Relaxed structures: Fm-3m Ag(110) on Pm-3m Ca3SnO(110)

3 cells of Ag(110) on 1 of Ca3SnO(110), with [1-1-2] along [001]; the film is strained by −3.8% and −3.8% in the plane and +4.7% along its normal. The learned potential PET-MAD placed the film on the substrate, for up to three pairs of terminations. DFT then relaxed up to 6 Å on each side of the interface, with the rest of the substrate held and the rest of the film rigid, and the same atoms of each slab alone.

The strained slab of Fm-3m Ag(110) alone (Ag24), relaxed in r2SCAN+rVV10:
24
Lattice="4.8088 0 0 0 6.8006 0 0 0 24" pbc="T T F"
Ag 1.215 0.046 6.755
Ag 2.817 2.315 6.755
Ag 4.418 4.583 6.755
Ag 3.62 0.047 8.198
Ag 0.414 2.313 8.196
Ag 2.015 4.58 8.197
Ag 1.215 0.044 9.745
Ag 2.818 2.311 9.743
Ag 4.421 4.578 9.743
Ag 3.619 0.042 11.245
Ag 0.413 2.31 11.244
Ag 2.016 4.575 11.244
Ag 1.214 0.04 12.76
Ag 2.817 2.307 12.76
Ag 4.42 4.574 12.76
Ag 3.619 0.045 14.261
Ag 0.414 2.311 14.261
Ag 2.016 4.578 14.261
Ag 1.212 0.042 15.805
Ag 2.814 2.309 15.805
Ag 4.417 4.576 15.805
Ag 3.615 0.043 17.245
Ag 0.409 2.31 17.245
Ag 2.012 4.577 17.245
